Relaxed structures: amorphous SiO2/HfO2 with an oxide layer of 75% Cs and 25% Ba

Each slab has the added oxide between SiO2 below and HfO2 above. Learned potentials melted, quenched and relaxed it. DFT then relaxed only its middle, for up to 12 steps.

A slab (Ba2Cs6Hf24O101Si24), relaxed in r2SCAN:
157
Lattice="10.5 0 0 0 10.5 0 0 0 30" pbc="T T F"
O 8.869 8.301 5.113
O 10.175 5.834 5.234
O 0.759 0.532 5.37
O 0.396 3.266 5.416
O 6.502 7.397 5.36
O 6.655 10.052 5.363
O 6.299 2.237 5.499
O 8.28 4 5.514
O 0.887 8.255 5.675
Si 10.03 7.358 5.801
Si 7.415 8.677 5.757
Si 9.808 4.388 5.909
O 5.803 4.938 5.912
Si 6.811 3.659 6.106
Si 0.844 1.93 6.221
Si 6.358 0.833 6.344
Si 0.954 9.727 6.356
Si 6.037 6.415 6.555
O 2.39 1.992 6.784
O 2.43 9.941 7.024
O 4.859 0.7 7.06
O 7.738 0.859 7.243
O 4.779 7.23 7.197
O 10.222 1.77 7.42
O 9.678 7.114 7.364
O 7.6 8.695 7.4
O 10.159 9.803 7.378
Si 3.263 0.778 7.494
O 9.866 4.404 7.523
O 6.827 3.411 7.702
O 7.197 6.24 7.714
Si 9.21 0.554 7.89
Si 8.287 7.394 8.132
O 2.878 5.903 8.264
O 4.265 3.652 8.521
Si 3.914 7.117 8.54
O 1.645 3.705 8.714
Si 0.116 4.202 8.915
Si 5.837 3.424 8.957
Si 2.988 4.484 9.031
O 3.131 0.916 9.111
O 3.132 8.383 9.168
O 8.943 0.388 9.487
O 0.135 5.632 9.64
O 5.88 1.98 9.654
O 8.689 7.409 9.696
O 4.837 6.564 9.754
O 10.025 3.085 9.915
O 6.399 4.481 10.057
O 0.776 7.975 10.445
Si 10.069 6.883 10.472
O 3.185 4.786 10.647
Si 2.313 8.39 10.6
Si 2.883 0.885 10.713
Si 8.719 0.299 11.144
Si 4.087 6.044 11.119
Cs 6.298 8.573 11.134
O 1.751 1.99 11.156
O 2.388 9.891 11.171
Si 5.817 1.712 11.251
Si 0.196 2.576 11.316
O 7.173 0.897 11.54
O 4.346 1.004 11.471
O 3.152 7.32 11.582
Si 6.425 4.478 11.689
O 9.787 1.344 11.801
O 8.788 9.37 11.781
O 9.791 6.373 11.958
O 5.783 3.066 12.136
O 5.311 5.66 12.123
O 7.894 4.688 12.237
O 0.004 3.809 12.347
Si 9.428 5.001 12.817
O 9.483 5.223 14.348
Cs 10.344 8.47 14.292
Cs 5.915 9.473 15.065
O 6.717 1.55 15.328
Cs 9.454 1.812 15.447
Cs 3.037 6.689 15.869
Cs 2.829 1.512 16.011
O 1.33 9.796 16.189
O 8.126 8.8 16.594
Ba 8.538 6.263 16.665
O 4.829 3.571 17.042
Hf 6.208 2.077 17.075
O 0.372 7.303 17.158
O 4.957 0.327 17.322
O 7.884 3.337 17.421
Hf 1.09 8.982 17.903
O 3.025 8.212 18.236
Ba 1.152 4.17 18.255
Hf 8.009 9.354 18.425
O 7.201 0.734 18.465
O 3.094 5.661 18.58
O 2.571 0.155 18.732
O 6.409 5.587 18.724
O 9.927 10.147 18.654
O 9.529 5.226 18.837
O 6.157 8.503 18.751
Hf 4.371 9.565 18.815
Hf 4.599 4.353 18.891
Hf 7.876 4.082 19.276
O 3.268 2.996 19.408
O 6.04 2.996 19.493
O 0.734 2.228 19.643
O 8.36 7.735 19.686
O 0.977 7.825 19.931
Hf 2.537 1.37 20.229
Hf 2.783 6.854 20.19
Hf 6.283 6.943 20.232
Hf 9.885 0.94 20.259
Hf 6.607 1.29 20.335
O 8.405 2.462 20.335
Hf 9.931 6.572 20.318
O 4.44 8.006 20.449
O 4.678 0.383 20.509
O 4.667 5.441 20.735
O 1.153 5.407 20.751
O 8.06 10.402 20.782
O 1.06 0.037 20.897
O 7.99 5.457 20.861
O 2.843 1.293 22.411
O 6.348 1.297 22.416
O 9.84 1.298 22.412
O 2.845 6.543 22.421
O 6.351 6.546 22.42
O 9.843 6.548 22.424
O 2.843 4.017 22.61
O 6.348 4.02 22.615
O 9.847 4.021 22.62
O 2.848 9.266 22.606
O 6.351 9.269 22.61
O 9.847 9.268 22.612
Hf 1.096 5.135 22.907
Hf 4.596 5.134 22.901
Hf 8.097 5.137 22.908
Hf 1.098 10.383 22.892
Hf 4.599 10.384 22.895
Hf 8.099 10.388 22.898
Hf 2.844 2.546 23.997
Hf 6.346 2.548 24.002
Hf 9.845 2.546 24.002
Hf 2.849 7.8 24.002
Hf 6.35 7.8 24.002
Hf 9.848 7.802 24.007
O 1.093 1.252 24.363
O 4.595 1.253 24.368
O 8.095 1.255 24.372
O 1.097 3.694 24.435
O 4.592 3.694 24.425
O 8.095 3.697 24.434
O 1.098 6.507 24.378
O 4.601 6.504 24.372
O 8.097 6.507 24.382
O 1.101 8.949 24.425
O 4.599 8.946 24.423
O 8.099 8.951 24.43

A slab (Ba2Cs6Hf24O101Si24), relaxed in r2SCAN:
157
Lattice="10.5 0 0 0 10.5 0 0 0 30" pbc="T T F"
O 4.819 0.511 5.21
O 2.461 5.691 5.374
O 5.513 8.206 5.362
O 2.208 0.648 5.538
O 7.657 6.452 5.516
O 1.726 8.403 5.477
O 7.354 10.024 5.478
O 10.147 10.12 5.45
O 3.628 3.132 5.564
O 5.112 5.533 5.551
O 10.402 6.494 5.744
Si 5.764 9.775 5.806
Si 3.611 1.467 5.887
Si 3.704 4.766 5.977
Si 6.106 6.777 5.954
Si 1.471 6.856 6.012
Si 1.202 9.896 5.957
Si 8.765 9.824 6.295
Si 8.962 6.721 6.486
O 8.879 8.307 6.891
O 5.441 9.821 7.413
O 8.666 0.412 7.485
O 3.866 1.414 7.487
O 8.414 3.063 7.632
O 3.632 4.993 7.597
O 1.766 6.825 7.621
O 6.324 6.992 7.56
O 1.096 9.805 7.561
O 8.94 5.704 7.766
Si 5.03 0.634 8.304
Si 7.987 1.631 8.281
O 6.371 1.542 8.354
Si 3.048 6.274 8.442
Si 8.961 4.293 8.562
O 4.09 7.516 8.64
O 0.04 3.918 8.923
O 0.784 1.439 8.973
Si 5.674 7.369 8.967
Si 0.878 10.335 9.059
O 2.616 3.169 9.398
Si 1.032 2.872 9.633
O 10.033 9.761 9.74
O 4.495 0.361 9.805
O 8.537 1.459 9.817
O 7.868 4.376 9.765
O 6.427 8.543 9.757
O 2.926 5.639 9.938
O 5.866 6.128 9.948
O 2.11 9.867 9.992
O 5.119 3.811 10.213
Si 3.525 4.137 10.329
Si 6.451 4.746 10.488
Si 9.165 0.244 10.772
Si 3.283 0.075 10.862
O 0.773 3.047 11.219
Cs 0.483 7.006 11.299
Si 7.096 8.49 11.262
O 7.949 9.831 11.316
O 2.754 1.385 11.64
O 8.001 7.181 11.616
O 3.101 3.932 11.886
O 10.005 0.747 11.995
O 3.662 9.531 12.026
O 6.773 4.884 12.053
Si 2.018 2.715 12.255
O 5.972 8.501 12.396
Si 7.862 5.957 12.79
O 9.278 5.253 12.942
Si 4.881 9.458 13.129
O 5.552 0.433 13.286
Ba 9.128 2.674 13.398
O 1.561 2.734 13.749
O 7.184 6.44 14.149
O 6.577 2.747 14.177
Cs 4.652 4.703 14.195
O 4.481 8.805 14.507
Si 5.954 1.353 14.6
Cs 1.516 0.086 14.836
O 7.092 0.527 15.465
O 4.582 1.424 15.509
Ba 6.932 8.407 15.681
O 9.44 2.04 16.126
Cs 1.156 3.895 16.418
Cs 7.772 4.563 16.416
O 9.326 9.639 16.472
Cs 3.325 7.483 16.573
Hf 8.318 0.856 17.062
Hf 4.531 1.16 17.49
O 6.067 2.529 17.713
O 0.815 6.958 17.784
O 8.407 7.131 17.864
Hf 9.932 8.408 17.933
O 3.329 10.067 17.897
O 6.186 10.217 17.862
O 3.097 2.522 18.025
O 8.38 2.499 18.736
O 3.117 6.117 18.985
O 0.83 9.683 19.015
O 8.58 9.954 18.95
O 6.231 6.182 19.079
O 9.924 5.075 19.544
Hf 6.343 2.731 19.631
O 4.816 1.243 19.703
Hf 1.151 6.324 19.657
Hf 8.171 6.423 19.743
Hf 2.837 9.736 19.761
Hf 6.367 9.804 19.757
O 4.667 8.554 19.926
Hf 3.163 2.843 19.964
O 9.909 7.708 19.984
O 4.805 4.064 20.109
Hf 4.623 6.373 20.118
Hf 9.404 3.208 20.204
O 10.213 1.417 20.445
Hf 9.914 10.035 20.398
O 2.301 1.033 20.546
O 7.583 4.338 20.516
O 1.839 4.356 20.477
O 7.169 1.026 20.596
O 2.044 7.976 20.572
O 7.29 8.122 20.573
O 3.416 2.781 22.148
O 3.412 6.279 22.147
O 3.418 9.794 22.149
O 8.669 2.781 22.166
O 8.664 6.285 22.165
O 8.673 9.791 22.166
O 0.884 6.28 22.349
O 0.887 2.781 22.352
O 6.143 2.783 22.358
O 6.138 6.285 22.352
O 0.889 9.783 22.354
O 6.144 9.786 22.357
Hf 2.004 1.033 22.634
Hf 2 4.531 22.632
Hf 7.254 4.534 22.648
Hf 1.999 8.032 22.63
Hf 7.253 8.034 22.649
Hf 7.258 1.034 22.651
Hf 4.663 2.783 23.739
Hf 9.921 2.779 23.749
Hf 4.662 6.282 23.736
Hf 9.918 6.279 23.748
Hf 4.666 9.786 23.737
Hf 9.923 9.781 23.749
O 3.373 1.038 24.11
O 8.627 1.033 24.128
O 3.369 4.534 24.105
O 8.623 4.532 24.122
O 3.37 8.035 24.099
O 8.623 8.034 24.122
O 0.57 1.03 24.169
O 5.813 1.033 24.171
O 0.566 4.53 24.166
O 5.809 4.536 24.166
O 0.566 8.027 24.164
O 5.808 8.033 24.168

A slab (Ba2Cs6Hf24O101Si24), relaxed in r2SCAN:
157
Lattice="10.5 0 0 0 10.5 0 0 0 30" pbc="T T F"
O 3.032 5.545 5.089
O 1.016 7.548 5.123
O 3.666 2.724 5.166
O 10.329 9.98 5.314
O 8.821 7.913 5.39
O 6.169 8.656 5.514
O 4.324 0.111 5.55
O 1.853 0.997 5.697
O 9.912 2.078 5.81
O 6.963 6.157 5.754
Si 2.386 6.914 5.771
O 3.54 8.05 5.751
Si 10.304 8.427 5.792
Si 3.625 4.202 5.855
Si 3.38 1.358 6.017
Si 0.332 0.782 6.133
Si 7.364 7.682 6.057
Si 4.714 9.126 6.095
O 7.902 3.769 6.242
O 5.187 4.408 6.223
O 10.488 4.592 6.534
Si 6.7 4.818 6.6
Si 9.413 3.357 6.678
O 2.556 3.998 7.079
O 1.871 6.428 7.254
O 10.494 8.426 7.422
Si 1.29 4.928 7.49
O 3.558 1.579 7.624
O 0.295 0.471 7.736
O 7.48 7.823 7.657
O 4.841 9.188 7.696
O 9.469 2.91 8.238
O 6.757 5.049 8.211
Si 10.331 9.633 8.512
O 4.723 3.605 8.838
Si 4.306 2.108 8.961
O 0.796 4.711 9
O 5.486 0.935 9.121
Si 7.72 8.323 9.161
O 8.862 9.481 9.171
Si 5.155 9.859 9.171
Ba 4.033 5.827 9.263
Si 10.069 3.705 9.56
O 0.927 9.257 9.616
Si 7.426 5.356 9.723
O 6.413 9.031 9.756
O 7.927 6.913 9.917
O 8.76 4.529 10.039
O 3.29 1.888 10.212
O 3.971 9.531 10.22
O 0.202 2.863 10.735
O 6.226 5.088 10.757
O 2.2 7.35 11.022
Si 1.181 8.65 11.074
O 10.272 8.262 11.74
Si 3.568 2.148 11.792
Si 3.586 9.766 11.806
O 4.099 5.804 11.877
O 1.96 9.789 11.914
O 4.743 3.25 11.977
Si 5.404 4.754 12.205
O 4.16 0.679 12.343
Si 0.607 2.993 12.39
Si 3.144 7.015 12.376
O 2.195 2.514 12.49
O 0.719 4.627 12.626
O 4.017 8.398 12.601
Cs 7.66 1.089 12.934
Si 9.386 7.84 13.027
O 10.108 2.172 13.234
O 8.126 8.641 13.323
O 6.152 4.978 13.517
O 2.165 6.653 13.568
O 10.04 6.645 13.801
Si 0.882 5.614 13.922
O 1.019 5.035 15.345
Cs 5.756 2.949 15.85
Cs 5.901 7.518 15.883
Cs 8.946 5.484 17.015
Cs 8.97 0.299 17.104
Cs 2.916 0.312 17.155
Ba 2.699 5.555 17.381
O 3.821 7.92 17.629
O 7.787 8.168 17.618
O 7.576 2.78 17.721
O 3.895 3.287 17.709
O 5.831 6.811 19.349
O 9.499 1.715 19.537
O 2.156 1.761 19.513
O 2.139 6.945 19.501
O 9.474 6.949 19.496
Hf 7.58 8.101 19.524
O 5.793 9.415 19.486
Hf 7.749 3.011 19.62
O 9.44 4.246 19.564
O 2.153 4.303 19.58
Hf 4.112 8.073 19.561
O 2.23 9.486 19.556
O 9.407 9.481 19.585
Hf 3.885 3.088 19.668
O 5.827 3.938 19.696
Hf 0.559 2.89 20.119
Hf 0.55 8.155 20.06
O 4.313 1.353 20.652
O 7.351 1.367 20.758
Hf 2.361 0.309 21.047
Hf 5.852 5.52 21.018
Hf 5.822 0.069 21.123
Hf 9.277 0.312 21.066
Hf 2.305 5.639 21.148
Hf 9.293 5.613 21.113
O 4.079 6.675 21.139
O 7.557 6.692 21.159
O 0.583 1.448 21.489
O 3.948 4.178 21.51
O 7.652 4.198 21.528
O 0.554 6.761 21.508
O 7.606 9.447 21.53
O 4.022 9.453 21.536
O 0.56 4.223 21.618
O 0.577 9.477 21.583
O 2.31 0.11 23.221
O 5.817 0.112 23.215
O 9.32 0.106 23.224
O 2.307 5.358 23.221
O 5.816 5.357 23.217
O 9.312 5.356 23.221
O 2.311 2.833 23.409
O 5.814 2.836 23.41
O 9.311 2.829 23.41
O 2.315 8.085 23.412
O 5.819 8.087 23.401
O 9.321 8.082 23.412
Hf 0.56 3.952 23.703
Hf 4.061 3.953 23.703
Hf 7.565 3.954 23.704
Hf 0.568 9.205 23.71
Hf 4.068 9.205 23.699
Hf 7.571 9.205 23.699
Hf 2.313 1.369 24.802
Hf 5.815 1.37 24.799
Hf 9.313 1.368 24.805
Hf 2.312 6.619 24.801
Hf 5.815 6.622 24.794
Hf 9.314 6.617 24.802
O 0.568 0.08 25.181
O 4.069 0.081 25.166
O 7.565 0.081 25.168
O 0.561 2.52 25.23
O 4.062 2.522 25.23
O 7.563 2.522 25.234
O 0.562 5.328 25.173
O 4.062 5.333 25.167
O 7.565 5.331 25.173
O 0.565 7.77 25.237
O 4.068 7.772 25.224
O 7.563 7.773 25.224

A slab (Ba2Cs6Hf24O101Si24), relaxed in r2SCAN:
157
Lattice="10.5 0 0 0 10.5 0 0 0 30" pbc="T T F"
O 9.397 2.346 5.064
O 0.727 4.237 5.097
O 8.346 4.826 5.071
O 1.41 1.772 5.534
Si 9.644 3.925 5.466
O 10.32 10.194 5.555
O 3.377 3.662 5.741
O 6.551 6.678 5.677
Si 10.37 1.303 5.85
Si 1.814 3.294 5.944
O 2.364 9.515 6.059
Si 7.235 5.285 6.187
O 6.019 4.172 6.332
O 4.699 8.564 6.283
Si 0.819 9.331 6.51
O 4.219 6.012 6.602
Si 4.443 4.417 6.725
Si 5.361 7.169 6.67
O 0.429 7.787 6.838
O 9.6 4.135 7.053
Si 3.451 9.07 7.187
O 9.992 1.498 7.431
O 1.483 3.366 7.542
O 7.773 5.666 7.697
O 2.749 7.837 8.025
O 0.869 9.965 8.01
O 4.112 3.984 8.25
Si 0.24 4.218 8.171
Si 1.226 7.245 8.186
O 5.928 7.349 8.197
O 4.053 10.207 8.19
O 0.948 5.666 8.283
Si 10.428 0.563 8.685
Si 6.818 6.135 8.904
O 5.071 1.978 9.398
O 6.101 4.792 9.494
O 0.596 7.903 9.504
Si 4.516 0.449 9.575
Si 4.927 3.612 9.621
O 10.27 3.73 9.607
O 9.225 10.433 9.623
O 0.876 1.373 9.68
O 7.769 6.775 10.019
Si 0.887 2.828 10.389
O 5.608 10.105 10.519
O 2.323 3.361 10.668
O 3.393 0.316 10.815
Si 0.655 7.938 11.086
Si 9.195 10.027 11.209
O 4.75 3.72 11.275
Si 8.398 7.155 11.427
O 10.003 6.902 11.575
O 2.091 7.496 11.614
O 8.201 8.781 11.603
O 0.193 9.429 11.607
O 0.2 2.569 11.842
Si 4.601 10.184 11.849
O 4.467 6.235 11.996
O 8.799 0.802 12.138
O 8.258 3.447 12.46
Si 4.749 4.733 12.538
Si 3.411 7.348 12.525
O 4.194 8.743 12.499
Si 9.357 2.262 12.65
O 7.789 6.21 12.575
Ba 2.65 2.066 12.858
O 4.812 0.686 13.043
Si 7.722 4.748 13.329
O 6.092 4.548 13.435
O 3.524 4.41 13.603
O 2.902 6.9 14.011
O 9.9 2.154 14.163
O 0.987 4.998 14.388
Si 2.536 5.364 14.607
Cs 9.877 7.706 14.586
O 8.534 4.802 14.7
Cs 7.077 0.712 14.935
Hf 10.181 3.633 15.483
O 7.613 8.505 15.892
O 3.03 5.339 16.124
Cs 4.93 7.878 16.33
O 1.328 3.237 16.429
O 8.913 2.775 16.747
Cs 2.278 0.687 17.274
Cs 6.239 4.438 17.306
O 9.764 10.224 17.298
Hf 8.206 8.853 17.663
Cs 1.421 7.777 17.754
O 7.26 0.266 17.907
Hf 2.346 4.365 17.923
Hf 9.099 1.406 18.132
O 9.262 7.189 18.248
O 3.607 2.921 18.371
O 0.594 5.074 18.62
O 3.555 5.883 18.697
O 6.571 8.05 18.65
O 0.33 2.058 18.898
O 4.567 0.658 19.323
O 7.663 2.268 19.442
Hf 9.533 5.819 19.687
Hf 6.482 0.378 19.812
O 7.583 5.384 19.776
O 0.897 9.428 19.959
O 8.389 9.547 20.01
Hf 3.982 2.391 20.327
O 2.428 3.943 20.415
O 5.276 4.04 20.471
Hf 7.081 7.787 20.526
Hf 3.815 5.58 20.615
Hf 0.588 2.742 20.703
Ba 3.382 9.249 20.749
Hf 7.303 3.606 20.82
O 9.464 4.014 20.821
O 5.96 9.374 20.967
O 9.229 7.233 21.134
O 9.678 1.155 21.239
O 2.292 1.472 21.191
O 5.882 1.752 21.24
O 5.53 6.682 21.215
Hf 10.043 9.532 21.167
O 2.401 6.768 21.268
O 0.502 2.872 22.857
O 4.008 2.868 22.855
O 7.508 2.87 22.855
O 0.5 8.123 22.869
O 4.007 8.12 22.867
O 7.509 8.122 22.868
O 0.509 0.344 23.055
O 4.009 0.341 23.052
O 7.51 0.342 23.055
O 0.51 5.597 23.062
O 4.01 5.595 23.058
O 7.511 5.595 23.06
Hf 2.259 1.457 23.338
Hf 5.761 1.456 23.338
Hf 9.259 1.46 23.341
Hf 2.26 6.709 23.352
Hf 5.762 6.708 23.352
Hf 9.259 6.713 23.355
Hf 0.51 4.121 24.444
Hf 4.01 4.119 24.441
Hf 7.511 4.119 24.443
Hf 4.01 9.375 24.447
Hf 7.51 9.374 24.45
Hf 0.508 9.376 24.451
O 2.259 2.827 24.809
O 5.759 2.826 24.81
O 9.258 2.827 24.815
O 2.257 8.08 24.822
O 5.758 8.079 24.824
O 9.257 8.08 24.83
O 2.261 0.022 24.869
O 5.758 0.022 24.87
O 9.26 0.023 24.872
O 2.263 5.267 24.875
O 5.76 5.266 24.874
O 9.261 5.268 24.876

A slab (Ba2Cs6Hf24O101Si24), relaxed in r2SCAN:
157
Lattice="10.5 0 0 0 10.5 0 0 0 30" pbc="T T F"
O 3.067 4.83 5.137
O 4.667 7.1 5.205
O 5.625 4.54 5.257
O 2.52 8.545 5.332
O 5.421 1.825 5.518
O 1.335 2.779 5.547
O 4.965 9.688 5.65
O 0.708 10.421 5.59
Si 4.436 5.567 5.651
O 0.04 7.7 5.667
O 9.241 5.176 5.778
Si 4.02 8.399 5.941
O 3.071 0.876 6.038
O 7.597 3.036 6.016
Si 1.106 8.886 6.05
Si 5.995 3.208 6.122
Si 1.522 1.25 6.152
Si 2.011 4.146 6.179
Si 4.64 0.647 6.284
Si 10.241 6.297 6.445
O 1.077 5.396 6.633
Si 8.636 4.002 6.747
O 4.352 5.691 7.272
O 9.753 3.099 7.488
O 2.792 3.655 7.532
O 5.402 3.393 7.646
O 3.855 8.33 7.571
O 1.115 1.322 7.697
O 1.316 8.785 7.676
O 5.012 0.699 7.868
O 7.817 4.798 7.903
O 9.558 6.74 7.864
Si 4.153 4.334 8.131
Si 10.461 2.067 8.506
Si 2.661 8.774 8.594
Si 8.626 5.834 8.833
O 9.345 1.12 9.201
Si 5.114 1.307 9.395
O 4.222 2.725 9.536
O 7.516 6.794 9.489
O 2.635 7.409 9.5
O 2.482 10.072 9.477
O 0.762 2.974 9.567
O 6.699 1.346 9.66
O 4.079 5.079 9.697
O 9.473 5.249 10.129
O 5.124 7.522 10.209
Si 8.171 1.469 10.307
Si 3.768 6.679 10.448
O 4.432 0.522 10.658
O 8.34 3.015 10.704
Si 6.668 7.419 10.719
Si 4.151 3.748 10.877
Si 2.876 0.1 10.995
O 7.309 8.864 11.014
Si 1.322 2.863 11.069
Ba 0.646 7.91 11.13
O 1.822 1.339 11.318
O 2.613 3.758 11.391
Si 9.204 4.189 11.397
O 8.426 0.557 11.608
O 5.337 3.649 11.824
O 0.104 3.503 11.945
O 3.172 6.422 11.855
O 6.644 6.552 12.054
O 2.598 9.488 12.057
Si 7.866 9.669 12.345
O 8.392 4.767 12.638
O 9.263 8.901 12.838
O 0.086 6.645 13.062
Si 7.286 5.789 13.372
O 6.845 9.932 13.491
Cs 6.801 2.385 13.892
Si 9.61 7.607 13.899
Cs 4.437 8.31 13.999
O 8.162 6.931 14.167
Cs 0.784 0.493 14.296
O 6.242 5.157 14.335
Ba 1.821 5.338 14.53
O 10.364 8.171 15.183
O 0.519 3.611 15.399
Cs 7.716 9.354 16.382
O 1.941 1.475 16.662
O 2.182 9.014 16.653
Hf 0.528 2.822 17.149
O 1.802 6.172 17.063
Cs 5.935 6.235 17.158
Hf 0.556 7.798 17.167
O 9.332 1.862 17.325
O 9.166 7.14 17.409
Cs 6.034 2.112 17.636
Hf 2.082 10.47 17.948
O 0.091 9.691 18.165
O 3.968 0.304 18.635
O 0.766 4.03 18.764
O 4.021 5.068 18.823
O 7.717 0.025 18.899
O 7.835 4.936 18.886
Hf 9.515 0.791 19.077
O 1.005 1.475 19.081
Hf 2.068 5.483 19.076
O 0.586 7.03 19.15
Hf 8.81 6.675 19.331
O 7.185 7.817 19.47
O 2.346 9.111 20.003
O 9.429 2.673 20.3
O 6.052 2.953 20.257
O 2.556 3.813 20.541
Hf 3.897 10.322 20.508
Hf 7.874 3.97 20.576
Hf 4.617 4.234 20.551
Hf 7.651 9.405 20.564
Hf 1.014 2.656 20.699
O 9.431 8.153 20.732
Hf 0.928 7.991 20.918
O 9.314 0.201 21.023
O 9.234 5.477 21.043
O 2.195 6.362 20.993
O 5.861 10.421 21.015
O 2.462 1.06 21.129
O 5.977 5.499 21.098
O 0.641 4.305 22.668
O 4.138 4.303 22.669
O 7.638 4.304 22.667
O 0.64 9.555 22.666
O 4.138 9.554 22.667
O 7.64 9.555 22.665
O 0.641 1.582 22.861
O 4.141 1.581 22.862
O 7.64 1.581 22.86
O 0.641 6.832 22.861
O 4.14 6.83 22.864
O 7.641 6.831 22.86
Hf 9.39 0.469 23.149
Hf 2.39 0.469 23.151
Hf 5.889 0.468 23.15
Hf 2.389 5.718 23.153
Hf 5.89 5.717 23.152
Hf 9.391 5.718 23.152
Hf 7.641 8.304 24.248
Hf 0.641 3.053 24.25
Hf 4.14 3.053 24.252
Hf 7.64 3.053 24.251
Hf 0.64 8.305 24.251
Hf 4.141 8.304 24.252
O 2.387 4.348 24.628
O 5.89 4.349 24.627
O 9.39 4.347 24.624
O 2.388 9.599 24.625
O 5.891 9.599 24.624
O 9.389 9.598 24.622
O 2.391 1.906 24.675
O 5.89 1.908 24.675
O 9.39 1.906 24.674
O 2.39 7.157 24.677
O 5.892 7.159 24.674
O 9.39 7.157 24.676

A slab (Ba2Cs6Hf24O101Si24), relaxed in r2SCAN:
157
Lattice="10.5 0 0 0 10.5 0 0 0 30" pbc="T T F"
O 4.816 9.271 5.113
O 5.303 1.534 5.239
O 2.946 6.941 5.336
O 7.318 10.379 5.324
O 1.127 8.597 5.427
O 5.71 4.229 5.54
Si 5.718 0.02 5.686
O 1.994 0.681 5.756
O 5.503 6.865 5.821
Si 4.252 7.87 5.828
O 0.053 6.23 5.903
O 7.854 5.862 6.038
Si 1.434 7.113 6.021
O 9.991 10.393 6.03
Si 5.011 2.874 6.121
O 3.381 3.003 6.087
O 0.699 2.908 6.196
Si 8.499 0.38 6.336
O 8.59 2.023 6.313
Si 6.28 5.552 6.327
Si 1.025 9.971 6.255
Si 2.096 2.129 6.512
Si 9.253 5.872 6.871
Si 9.8 2.844 7.043
O 5.594 0.103 7.309
O 3.852 8.416 7.295
O 9.397 4.352 7.409
O 1.685 7.072 7.641
O 5.571 2.79 7.665
O 1.512 9.627 7.785
O 8.112 10.235 7.779
O 6.005 5.307 7.928
O 2.183 1.842 8.117
O 9.069 6.907 8.134
Si 2.499 8.381 8.177
O 10.091 1.973 8.38
Si 6.66 10.375 8.491
Si 5.738 3.947 8.804
O 6.116 8.894 8.987
O 2.901 5.854 9.561
Ba 3.601 0.756 9.708
O 1.382 3.635 9.69
O 4.299 3.745 9.664
Si 8.978 6.928 9.713
O 2.851 8.457 9.736
Si 0.269 2.409 9.826
O 6.693 0.709 9.889
O 7.007 3.904 9.87
O 9.37 5.406 10.025
Si 2.779 4.331 10.096
O 7.479 7.158 10.316
O 9.977 8.066 10.262
Si 6.17 8.086 10.384
Si 3.269 7.091 10.529
O 9.429 2.95 10.661
Si 8.448 4.243 10.661
O 4.88 7.153 10.721
O 0.889 1.247 10.776
Si 7.079 0.106 11.466
O 6.145 9.222 11.548
O 8.583 9.95 11.478
O 2.683 4.405 11.719
Si 9.713 8.79 11.711
O 2.414 6.973 11.873
O 2.938 0.226 12.029
Si 1.37 0.491 12.247
O 8.28 4.861 12.169
O 0.53 9.534 12.243
O 6.759 1.149 12.578
O 9.213 7.525 12.641
O 0.38 5.465 12.74
Si 2.02 5.578 12.72
Si 9.301 5.907 13.069
Cs 4.368 2.886 13.544
O 1.064 1.261 13.607
Cs 3.976 8.552 13.781
Cs 9.088 2.501 13.934
O 2.776 5.573 14.087
O 8.861 5.661 14.55
Cs 6.182 5.923 15.775
Cs 6.307 0.579 15.967
Ba 2.349 0.824 16.116
Cs 0.785 6.015 16.108
O 4.03 2.755 16.485
O 3.986 9.293 16.547
O 5.9 7.46 18.247
O 2.008 2.156 18.269
O 6.008 2.17 18.328
Hf 4.038 3.342 18.332
O 2.163 7.495 18.318
O 9.264 2.213 18.365
O 2.232 4.655 18.406
O 5.808 4.665 18.357
O 9.292 4.686 18.428
O 9.281 7.455 18.376
Hf 4.024 8.754 18.438
O 9.258 9.922 18.421
O 2.08 9.999 18.399
O 5.913 9.942 18.483
Hf 0.485 3.388 18.89
Hf 7.559 3.376 18.88
Hf 0.497 8.627 18.883
Hf 7.541 8.612 18.879
Hf 2.259 0.832 19.909
Hf 5.762 0.839 19.912
Hf 9.263 0.803 19.932
O 3.999 1.956 19.855
Hf 2.353 6.063 19.889
Hf 5.705 6.052 19.876
Hf 9.275 6.063 19.939
O 4.044 7.224 19.965
O 7.512 7.182 20.246
O 0.487 1.96 20.287
O 7.556 1.958 20.294
O 0.525 7.183 20.251
O 3.984 9.975 20.269
O 0.508 4.691 20.414
O 4.037 4.728 20.35
O 7.527 4.687 20.397
O 0.488 9.935 20.418
O 7.565 9.933 20.421
O 2.271 0.605 22.051
O 5.767 0.602 22.053
O 9.272 0.601 22.057
O 2.273 5.855 22.059
O 5.769 5.852 22.062
O 9.268 5.851 22.061
O 9.268 8.576 22.248
O 2.266 3.329 22.254
O 5.767 3.328 22.253
O 9.272 3.324 22.252
O 2.267 8.58 22.256
O 5.77 8.574 22.252
Hf 0.519 4.44 22.546
Hf 4.018 4.442 22.547
Hf 7.521 4.441 22.544
Hf 0.517 9.692 22.538
Hf 4.02 9.689 22.539
Hf 7.518 9.69 22.538
Hf 2.268 1.852 23.639
Hf 5.767 1.854 23.637
Hf 9.269 1.855 23.639
Hf 2.268 7.105 23.643
Hf 5.77 7.103 23.643
Hf 9.269 7.107 23.641
O 0.526 0.559 24.011
O 4.02 0.559 24.011
O 7.512 0.562 24.009
O 0.525 5.812 24.015
O 4.019 5.809 24.021
O 7.521 5.811 24.017
O 0.517 2.999 24.072
O 4.014 2.999 24.067
O 7.52 3.001 24.064
O 4.02 8.249 24.065
O 0.514 8.252 24.066
O 7.52 8.253 24.065
